Relaxed structures from a DFT study of Zr on Pt's site at the intrinsic stacking fault on (111) in Pt (Fm-3m)

They can include metastable forms and reference structures, such as a clean host or a free molecule. Learned potentials proposed many of the starting structures, and made any amorphous part.

A guest at one site (Pt131Zr), relaxed in r2SCAN:
132
Lattice="8.3613 -4.8274 0 0 9.6548 0 0 0 25.1164" pbc="T T T"
Pt 5.575 -3.219 2.23
Pt 1.394 -0.802 2.242
Pt 4.178 -0.803 2.234
Pt 6.969 -0.805 2.23
Pt 0.002 1.608 2.242
Pt 2.785 1.608 2.242
Pt 5.573 1.609 2.23
Pt 1.394 4.019 2.234
Pt 4.18 4.022 2.23
Pt 6.971 4.025 2.234
Pt 0 6.438 2.23
Pt 2.787 6.438 2.23
Pt 6.97 -4.019 4.515
Pt 5.562 -1.602 4.495
Pt 8.359 -1.613 4.515
Pt 1.394 0.805 4.534
Pt 4.178 0.809 4.515
Pt 6.968 0.805 4.503
Pt 2.789 3.214 4.515
Pt 5.586 3.225 4.495
Pt 1.394 5.618 4.495
Pt 4.181 5.632 4.503
Pt 0.005 8.046 4.515
Pt 2.782 8.046 4.515
Pt 4.18 -2.413 6.777
Pt 6.958 -2.408 6.769
Pt 0.001 0.001 6.811
Pt 2.786 0.001 6.811
Pt 5.574 0 6.777
Pt 1.394 2.412 6.811
Pt 4.19 2.419 6.769
Pt 6.968 2.414 6.777
Pt 0 4.827 6.777
Pt 2.787 4.827 6.777
Pt 5.575 4.827 6.777
Pt 1.394 7.23 6.769
Pt 6.98 -0.809 9.045
Pt 5.564 1.601 9.045
Pt 8.359 1.622 9.045
Pt 4.169 4.018 9.045
Pt 2.789 6.449 9.045
Pt 5.584 6.428 9.045
Pt 1.394 -0.795 9.095
Pt 4.193 -0.812 9.056
Pt 0.008 1.604 9.095
Pt 2.779 1.604 9.095
Pt 1.394 4.037 9.056
Pt 6.956 4.016 9.056
Pt 5.577 -1.611 11.345
Pt 6.968 0.805 11.334
Pt 5.571 3.216 11.345
Pt 1.394 5.636 11.345
Pt 4.181 5.632 11.334
Pt 2.788 -1.609 11.36
Zr 1.394 0.805 11.413
Pt 4.181 0.803 11.36
Pt 0.001 3.219 11.36
Pt 2.786 3.219 11.36
Pt 8.36 3.219 11.36
Pt 6.967 5.631 11.36
Pt 8.332 -3.201 13.682
Pt 4.174 -0.801 13.687
Pt 6.955 -0.795 13.681
Pt 2.816 1.626 13.682
Pt 5.589 1.615 13.681
Pt 8.359 1.593 13.681
Pt 1.394 4.015 13.687
Pt 4.193 4.033 13.681
Pt 6.975 4.027 13.687
Pt 2.789 6.421 13.681
Pt 5.559 6.442 13.681
Pt 1.394 8.817 13.682
Pt 2.794 -1.607 15.993
Pt 5.58 -1.613 15.984
Pt 1.394 0.805 15.976
Pt 4.182 0.798 15.993
Pt 6.968 0.805 15.99
Pt 0.005 3.223 15.993
Pt 2.782 3.223 15.993
Pt 5.568 3.215 15.984
Pt 8.355 3.22 15.993
Pt 1.394 5.639 15.984
Pt 4.181 5.632 15.99
Pt 6.966 5.625 15.993
Pt 4.187 -2.415 18.259
Pt 6.972 -2.416 18.253
Pt 0 0 18.256
Pt 2.787 0 18.256
Pt 5.579 -0.005 18.259
Pt 1.394 2.414 18.256
Pt 4.176 2.411 18.253
Pt 6.961 2.412 18.259
Pt 0.002 4.834 18.259
Pt 2.785 4.834 18.259
Pt 5.57 4.822 18.259
Pt 1.394 7.246 18.253
Pt 5.577 -3.22 20.527
Pt 1.394 -0.803 20.527
Pt 4.182 -0.805 20.528
Pt 6.971 -0.806 20.527
Pt 0.001 1.608 20.527
Pt 2.786 1.608 20.527
Pt 5.571 1.607 20.527
Pt 1.394 4.025 20.528
Pt 4.178 4.021 20.527
Pt 6.966 4.022 20.528
Pt 0 6.44 20.527
Pt 2.787 6.44 20.527
Pt 6.969 -4.024 22.803
Pt 2.787 -1.608 22.803
Pt 5.575 -1.61 22.801
Pt 1.394 0.805 22.808
Pt 4.18 0.804 22.803
Pt 6.968 0.805 22.8
Pt 0.001 3.218 22.803
Pt 2.786 3.218 22.803
Pt 5.573 3.218 22.801
Pt 1.394 5.633 22.801
Pt 4.181 5.632 22.8
Pt 0 8.047 22.803
Pt 4.181 -2.414 25.074
Pt 6.968 -2.414 25.076
Pt 0 0 25.082
Pt 2.787 0 25.082
Pt 5.575 0 25.074
Pt 1.394 2.414 25.082
Pt 4.18 2.413 25.076
Pt 6.967 2.414 25.074
Pt 0 4.828 25.074
Pt 2.787 4.828 25.074
Pt 5.574 4.827 25.074
Pt 1.394 7.242 25.076

A guest at one site (Pt131Zr), relaxed in r2SCAN:
132
Lattice="8.3613 -4.8274 0 0 9.6548 0 0 0 25.1164" pbc="T T T"
Pt 5.574 -3.218 2.227
Pt 1.398 -0.805 2.235
Pt 4.176 -0.805 2.235
Pt 6.957 -0.798 2.217
Pt 0.002 1.613 2.235
Pt 5.572 1.613 2.235
Pt 1.391 4.019 2.235
Pt 4.183 4.019 2.235
Pt 6.979 4.029 2.217
Pt 0 6.437 2.227
Pt 2.787 6.424 2.217
Pt 2.787 1.609 2.253
Pt 6.968 -4.022 4.505
Pt 5.574 -1.609 4.505
Pt 8.348 -1.602 4.494
Pt 1.394 0.805 4.531
Pt 4.181 0.805 4.531
Pt 6.968 0.805 4.505
Pt 2.787 3.218 4.531
Pt 5.587 3.226 4.494
Pt 1.393 5.632 4.505
Pt 4.181 5.632 4.505
Pt 0.001 8.045 4.505
Pt 2.787 8.031 4.494
Pt 4.183 -2.398 6.781
Pt 6.98 -2.424 6.781
Pt 2.787 0.012 6.812
Pt 5.589 -0.008 6.784
Pt 1.404 2.408 6.812
Pt 4.171 2.408 6.812
Pt 6.955 2.403 6.781
Pt 0.015 4.822 6.781
Pt 2.787 4.844 6.784
Pt 5.559 4.822 6.781
Pt 8.347 4.819 6.784
Pt 1.391 7.257 6.781
Pt 5.574 -3.218 9.039
Pt 6.978 -0.811 9.046
Pt 6.957 4.017 9.046
Pt 0 6.437 9.039
Pt 2.787 6.449 9.046
Pt 1.392 -0.795 9.06
Pt 4.182 -0.795 9.06
Pt 0.008 1.603 9.06
Zr 2.787 1.609 9.126
Pt 5.566 1.603 9.06
Pt 1.403 4.019 9.06
Pt 4.171 4.019 9.06
Pt 5.583 -1.618 11.346
Pt 6.98 0.802 11.346
Pt 8.353 3.21 11.346
Pt 1.39 5.644 11.346
Pt 4.184 5.644 11.346
Pt 6.956 5.629 11.346
Pt 2.787 -1.606 11.363
Pt 1.365 0.788 11.372
Pt 4.209 0.788 11.372
Pt 0.003 3.217 11.363
Pt 5.571 3.217 11.363
Pt 2.787 3.252 11.372
Pt 5.574 -3.218 13.684
Pt 8.354 -3.208 13.7
Pt 4.175 -0.816 13.7
Pt 6.955 -0.797 13.684
Pt 2.787 1.609 13.686
Pt 5.581 1.62 13.7
Pt 1.381 4.024 13.7
Pt 4.193 4.024 13.7
Pt 6.981 4.03 13.684
Pt 0 6.437 13.684
Pt 2.787 6.422 13.684
Pt 1.399 8.839 13.7
Pt 6.969 -4.021 15.988
Pt 5.572 -1.608 15.988
Pt 8.356 -1.606 15.996
Pt 1.395 0.806 15.988
Pt 4.179 0.806 15.988
Pt 6.966 0.806 15.988
Pt 2.787 3.216 15.988
Pt 5.579 3.221 15.996
Pt 1.393 5.63 15.988
Pt 4.181 5.63 15.988
Pt 0.002 8.046 15.988
Pt 2.787 8.04 15.996
Pt 4.181 -2.414 18.254
Pt 6.967 -2.413 18.254
Pt 0.001 0 18.255
Pt 2.787 0.001 18.256
Pt 5.574 0 18.255
Pt 1.394 2.413 18.256
Pt 4.18 2.413 18.256
Pt 6.968 2.414 18.254
Pt -0.001 4.828 18.254
Pt 2.787 4.827 18.255
Pt 5.575 4.828 18.254
Pt 1.394 7.24 18.254
Pt 5.574 -3.218 20.52
Pt 1.393 -0.803 20.526
Pt 4.181 -0.803 20.526
Pt 6.969 -0.805 20.523
Pt 0.001 1.608 20.526
Pt 2.787 1.609 20.53
Pt 5.573 1.608 20.526
Pt 1.395 4.023 20.526
Pt 4.179 4.023 20.526
Pt 6.966 4.022 20.523
Pt 0 6.437 20.52
Pt 2.787 6.438 20.523
Pt 2.787 -1.608 22.798
Pt 5.575 -1.609 22.796
Pt 1.393 0.804 22.806
Pt 4.181 0.804 22.806
Pt 6.968 0.804 22.796
Pt 0.001 3.218 22.798
Pt 2.787 3.219 22.806
Pt 5.573 3.218 22.798
Pt 8.36 3.218 22.796
Pt 1.394 5.633 22.796
Pt 4.18 5.633 22.796
Pt 6.967 5.631 22.796
Pt 4.181 -2.412 25.069
Pt 6.968 -2.415 25.069
Pt 0.002 0.001 25.073
Pt 2.787 0.001 25.08
Pt 5.573 0.001 25.073
Pt 1.395 2.413 25.08
Pt 4.18 2.413 25.08
Pt 6.967 2.412 25.069
Pt 0.001 4.827 25.069
Pt 2.787 4.825 25.073
Pt 5.573 4.827 25.069
Pt 1.393 7.242 25.069

A guest at one site (Pt131Zr), relaxed in r2SCAN:
132
Lattice="8.3613 -4.8274 0 0 9.6548 0 0 0 25.1164" pbc="T T T"
Pt 5.556 -3.208 2.215
Pt 1.394 -0.805 2.243
Pt 4.179 -0.801 2.23
Pt 6.966 -0.808 2.23
Pt 0 1.61 2.243
Pt 2.806 1.62 2.215
Pt 5.578 1.609 2.23
Pt 1.396 4.02 2.23
Pt 4.182 4.026 2.23
Pt 6.967 4.022 2.243
Pt 0 6.415 2.215
Pt 2.783 6.436 2.23
Pt 6.971 -4.025 4.519
Pt 2.799 -1.616 4.511
Pt 5.583 -1.612 4.514
Pt 1.391 0.803 4.519
Pt 4.174 0.798 4.514
Pt 6.965 0.814 4.514
Pt 0 3.232 4.511
Pt 2.778 3.216 4.514
Pt 5.562 3.212 4.511
Pt 1.396 5.641 4.514
Pt 4.187 5.625 4.514
Pt 0 8.049 4.519
Pt 4.181 -2.414 6.788
Pt 6.972 -2.421 6.789
Zr 0 0 6.795
Pt 2.779 0 6.789
Pt 5.574 0 6.789
Pt 1.389 2.407 6.789
Pt 4.181 2.414 6.788
Pt 6.972 2.421 6.789
Pt 0 4.828 6.788
Pt 2.787 4.827 6.789
Pt 5.583 4.827 6.789
Pt 1.39 7.249 6.789
Pt 5.563 -3.212 9.06
Pt 1.391 -0.803 9.056
Pt 4.175 -0.798 9.058
Pt 6.965 -0.813 9.058
Pt 0 1.607 9.056
Pt 2.799 1.616 9.06
Pt 5.583 1.611 9.058
Pt 1.396 4.015 9.058
Pt 4.187 4.029 9.058
Pt 6.97 4.024 9.056
Pt 0 6.423 9.06
Pt 2.779 6.439 9.058
Pt 6.97 -4.024 11.349
Pt 1.391 0.803 11.349
Pt 0 8.048 11.349
Pt 2.827 -1.632 11.38
Pt 5.594 -1.611 11.364
Pt 4.169 0.788 11.364
Pt 6.959 0.823 11.364
Pt 2.767 3.217 11.364
Pt 5.534 3.195 11.38
Pt 0 3.265 11.38
Pt 4.192 5.615 11.364
Pt 1.402 5.65 11.364
Pt 5.573 -3.218 13.688
Pt 1.392 -0.804 13.681
Pt 4.181 -0.803 13.702
Pt 6.966 -0.805 13.702
Pt 0 1.608 13.681
Pt 2.788 1.61 13.688
Pt 5.576 1.608 13.702
Pt 1.395 4.022 13.702
Pt 4.18 4.025 13.702
Pt 6.969 4.024 13.681
Pt 0 6.436 13.688
Pt 2.786 6.435 13.702
Pt 6.968 -4.023 15.984
Pt 2.782 -1.606 15.989
Pt 5.571 -1.61 15.992
Pt 1.394 0.805 15.984
Pt 4.182 0.808 15.992
Pt 6.97 0.802 15.992
Pt 0 3.212 15.989
Pt 2.791 3.218 15.992
Pt 5.58 3.221 15.989
Pt 1.391 5.629 15.992
Pt 4.179 5.635 15.992
Pt 0 8.045 15.984
Pt 4.18 -2.413 18.252
Pt 6.968 -2.415 18.253
Pt 0 0 18.251
Pt 2.786 0 18.253
Pt 5.574 0 18.253
Pt 1.393 2.412 18.253
Pt 4.181 2.414 18.252
Pt 6.969 2.415 18.253
Pt 0 4.827 18.252
Pt 2.787 4.827 18.253
Pt 5.576 4.828 18.253
Pt 1.393 7.242 18.253
Pt 5.574 -3.218 20.521
Pt 1.393 -0.804 20.526
Pt 4.18 -0.805 20.52
Pt 6.968 -0.805 20.52
Pt 0 1.609 20.526
Pt 2.787 1.609 20.521
Pt 5.574 1.609 20.52
Pt 1.393 4.023 20.52
Pt 4.181 4.023 20.52
Pt 6.968 4.023 20.526
Pt 0 6.437 20.521
Pt 2.787 6.437 20.52
Pt 6.968 -4.023 22.8
Pt 2.785 -1.608 22.796
Pt 5.575 -1.609 22.793
Pt 1.393 0.804 22.8
Pt 4.181 0.804 22.793
Pt 6.967 0.805 22.793
Pt 0 3.216 22.796
Pt 2.786 3.218 22.793
Pt 5.576 3.219 22.796
Pt 1.394 5.632 22.793
Pt 4.181 5.631 22.793
Pt 0 8.046 22.8
Pt 4.168 -2.406 25.057
Pt 6.964 -2.418 25.073
Pt 0 0 25.084
Pt 2.786 0.005 25.073
Pt 5.574 0 25.069
Pt 1.397 2.41 25.073
Pt 4.194 2.421 25.057
Pt 6.973 2.413 25.073
Pt 0 4.812 25.057
Pt 2.787 4.827 25.069
Pt 5.576 4.832 25.073
Pt 1.388 7.24 25.073

A guest at one site (Pt131Zr), relaxed in r2SCAN:
132
Lattice="8.3613 -4.8274 0 0 9.6548 0 0 0 25.1164" pbc="T T T"
Pt 5.574 -3.218 2.239
Pt 1.397 -0.798 2.238
Pt 4.177 -0.798 2.238
Pt 6.968 -0.805 2.238
Pt 0.007 1.609 2.238
Zr 2.787 1.609 2.238
Pt 5.567 1.609 2.238
Pt 1.397 4.017 2.238
Pt 4.177 4.017 2.238
Pt 6.968 4.023 2.238
Pt 0 6.437 2.239
Pt 2.787 6.436 2.238
Pt 6.975 -4.015 4.519
Pt 5.564 -1.607 4.519
Pt 8.349 -1.602 4.521
Pt 1.396 0.806 4.511
Pt 4.178 0.806 4.511
Pt 6.961 0.812 4.519
Pt 2.787 3.215 4.511
Pt 5.587 3.226 4.521
Pt 1.391 5.622 4.519
Pt 4.184 5.622 4.519
Pt 0.01 8.048 4.519
Pt 2.787 8.031 4.521
Pt 4.182 -2.411 6.798
Pt 6.969 -2.416 6.798
Pt 2.787 0 6.784
Pt 5.591 -0.01 6.812
Pt 1.393 2.414 6.784
Pt 4.181 2.414 6.784
Pt 6.967 2.411 6.798
Pt 0.003 4.828 6.798
Pt 2.787 4.847 6.812
Pt 5.571 4.828 6.798
Pt 8.345 4.818 6.812
Pt 1.392 7.243 6.798
Pt 5.574 -3.218 9.064
Pt 1.39 -0.8 9.062
Pt 4.184 -0.8 9.062
Pt 6.982 -0.813 9.076
Pt 0.002 1.604 9.062
Pt 2.787 1.609 9.052
Pt 5.572 1.604 9.062
Pt 1.399 4.024 9.062
Pt 4.175 4.024 9.062
Pt 6.954 4.015 9.076
Pt 0 6.437 9.064
Pt 2.787 6.453 9.076
Pt 2.787 -1.607 11.361
Pt 5.576 -1.61 11.362
Pt 1.393 0.804 11.358
Pt 4.181 0.804 11.358
Pt 6.969 0.804 11.362
Pt 0.002 3.217 11.361
Pt 2.787 3.218 11.358
Pt 5.572 3.217 11.361
Pt 8.36 3.218 11.362
Pt 1.394 5.633 11.362
Pt 4.18 5.633 11.362
Pt 6.967 5.631 11.362
Pt 5.574 -3.218 13.687
Pt 1.395 -0.804 13.687
Pt 4.179 -0.804 13.687
Pt 6.965 -0.803 13.687
Pt 0.001 1.61 13.687
Pt 2.787 1.609 13.688
Pt 5.573 1.61 13.687
Pt 1.393 4.021 13.687
Pt 4.181 4.021 13.687
Pt 6.97 4.024 13.687
Pt 0 6.437 13.687
Pt 2.787 6.434 13.687
Pt 6.969 -4.022 15.981
Pt 2.787 -1.61 15.982
Pt 5.573 -1.609 15.981
Pt 1.394 0.805 15.986
Pt 4.18 0.805 15.986
Pt 6.967 0.805 15.981
Pt -0.001 3.219 15.982
Pt 2.787 3.218 15.986
Pt 5.575 3.219 15.982
Pt 1.393 5.631 15.981
Pt 4.181 5.631 15.981
Pt 0.001 8.046 15.981
Pt 4.181 -2.413 18.243
Pt 6.968 -2.414 18.243
Pt 0.002 0.001 18.246
Pt 5.572 0.001 18.246
Pt 6.968 2.413 18.243
Pt 0.001 4.828 18.243
Pt 2.787 4.825 18.246
Pt 5.573 4.828 18.243
Pt 1.393 7.242 18.243
Pt 2.787 0.001 18.25
Pt 1.394 2.413 18.25
Pt 4.18 2.413 18.25
Pt 5.574 -3.218 20.514
Pt 1.398 -0.805 20.518
Pt 4.176 -0.805 20.518
Pt 6.955 -0.797 20.503
Pt 0.002 1.614 20.518
Pt 2.787 1.609 20.53
Pt 5.572 1.614 20.518
Pt 1.391 4.019 20.518
Pt 4.184 4.019 20.518
Pt 6.98 4.03 20.503
Pt 0 6.437 20.514
Pt 2.787 6.422 20.503
Pt 6.969 -4.02 22.792
Pt 5.571 -1.609 22.792
Pt 8.344 -1.599 22.777
Pt 1.393 0.804 22.807
Pt 4.181 0.804 22.807
Pt 6.967 0.807 22.792
Pt 2.787 3.219 22.807
Pt 5.591 3.228 22.777
Pt 1.392 5.63 22.792
Pt 4.182 5.63 22.792
Pt 0.003 8.045 22.792
Pt 2.787 8.026 22.777
Pt 4.184 -2.404 25.075
Pt 6.975 -2.421 25.075
Pt 2.787 0.003 25.083
Pt 5.587 -0.007 25.073
Pt 1.396 2.412 25.083
Pt 4.178 2.412 25.083
Pt 6.961 2.406 25.075
Pt 0.01 4.825 25.075
Pt 2.787 4.842 25.073
Pt 5.564 4.825 25.075
Pt 8.349 4.82 25.073
Pt 1.39 7.251 25.075

A guest at one site (Pt131Zr), relaxed in r2SCAN:
132
Lattice="8.3613 -4.8274 0 0 9.6548 0 0 0 25.1164" pbc="T T T"
Pt 5.562 -3.211 2.244
Pt 1.391 -0.803 2.235
Pt 4.174 -0.797 2.241
Pt 6.965 -0.814 2.241
Pt 0 1.606 2.235
Pt 2.799 1.616 2.244
Pt 5.584 1.611 2.241
Pt 1.396 4.013 2.241
Pt 4.187 4.03 2.241
Pt 6.97 4.024 2.235
Pt 0 6.423 2.244
Pt 2.778 6.439 2.241
Pt 6.967 -4.022 4.512
Pt 2.804 -1.619 4.54
Pt 5.577 -1.609 4.525
Pt 1.394 0.805 4.512
Pt 4.18 0.802 4.525
Pt 6.966 0.807 4.525
Pt 0 3.238 4.54
Pt 2.784 3.219 4.525
Pt 5.557 3.209 4.54
Pt 1.395 5.634 4.525
Pt 4.182 5.629 4.525
Pt 0 8.045 4.512
Pt 4.194 -2.421 6.809
Pt 6.973 -2.413 6.794
Pt 0 0 6.783
Pt 2.786 -0.005 6.794
Pt 5.574 0 6.798
Pt 1.388 2.415 6.794
Pt 4.167 2.406 6.809
Pt 6.964 2.418 6.794
Pt 0 4.843 6.809
Pt 2.787 4.827 6.798
Pt 5.576 4.822 6.794
Pt 1.397 7.245 6.794
Pt 5.578 -3.22 9.061
Pt 1.393 -0.804 9.058
Pt 4.181 -0.805 9.063
Pt 6.968 -0.805 9.063
Pt 0 1.609 9.058
Pt 2.784 1.607 9.061
Pt 5.574 1.609 9.063
Pt 1.394 4.023 9.063
Pt 4.181 4.023 9.063
Pt 6.968 4.023 9.058
Pt 0 6.441 9.061
Pt 2.787 6.437 9.063
Pt 6.968 -4.023 11.354
Pt 2.788 -1.61 11.359
Pt 5.575 -1.609 11.357
Pt 1.393 0.804 11.354
Pt 4.18 0.804 11.357
Pt 6.967 0.805 11.357
Pt 0 3.22 11.359
Pt 2.786 3.218 11.357
Pt 5.573 3.218 11.359
Pt 1.394 5.633 11.357
Pt 4.181 5.631 11.357
Pt 0 8.046 11.354
Pt 5.573 -3.218 13.681
Pt 1.393 -0.804 13.686
Pt 4.18 -0.804 13.683
Pt 6.967 -0.805 13.683
Pt 0 1.609 13.686
Pt 2.788 1.61 13.681
Pt 5.575 1.609 13.683
Pt 1.394 4.022 13.683
Pt 4.181 4.024 13.683
Pt 6.968 4.023 13.686
Pt 0 6.435 13.681
Pt 2.786 6.437 13.683
Pt 6.968 -4.023 15.982
Pt 2.784 -1.607 15.979
Pt 5.574 -1.609 15.977
Pt 1.393 0.804 15.982
Pt 4.181 0.805 15.977
Pt 6.968 0.805 15.977
Pt 0 3.214 15.979
Pt 2.787 3.218 15.977
Pt 5.578 3.22 15.979
Pt 1.394 5.632 15.977
Pt 4.181 5.632 15.977
Pt 0 8.046 15.982
Pt 4.167 -2.406 18.231
Pt 6.964 -2.418 18.245
Pt 2.786 0.005 18.245
Pt 5.574 0 18.242
Pt 1.397 2.41 18.245
Pt 4.194 2.421 18.231
Pt 6.973 2.413 18.245
Pt 0 4.812 18.231
Pt 2.787 4.827 18.242
Pt 5.576 4.832 18.245
Pt 1.388 7.24 18.245
Pt 0 0 18.257
Pt 5.557 -3.209 20.5
Pt 1.394 -0.805 20.528
Pt 4.18 -0.802 20.515
Pt 6.966 -0.807 20.515
Pt 0 1.61 20.528
Pt 2.804 1.619 20.5
Pt 5.577 1.609 20.515
Pt 1.395 4.021 20.515
Pt 4.182 4.025 20.515
Pt 6.967 4.022 20.528
Pt 0 6.417 20.5
Pt 2.784 6.436 20.515
Pt 6.97 -4.024 22.805
Pt 2.799 -1.616 22.796
Pt 5.584 -1.611 22.799
Pt 1.391 0.803 22.805
Pt 4.174 0.797 22.799
Pt 6.965 0.814 22.799
Pt 0 3.232 22.796
Pt 2.778 3.216 22.799
Pt 5.562 3.211 22.796
Pt 1.396 5.641 22.799
Pt 4.187 5.625 22.799
Pt 0 8.048 22.805
Pt 4.181 -2.414 25.078
Pt 6.971 -2.42 25.078
Zr 0 0 25.078
Pt 2.78 0 25.078
Pt 5.574 0 25.078
Pt 1.39 2.407 25.078
Pt 4.181 2.414 25.078
Pt 6.971 2.42 25.078
Pt 0 4.827 25.078
Pt 2.787 4.827 25.078
Pt 5.582 4.827 25.078
Pt 1.39 7.247 25.078
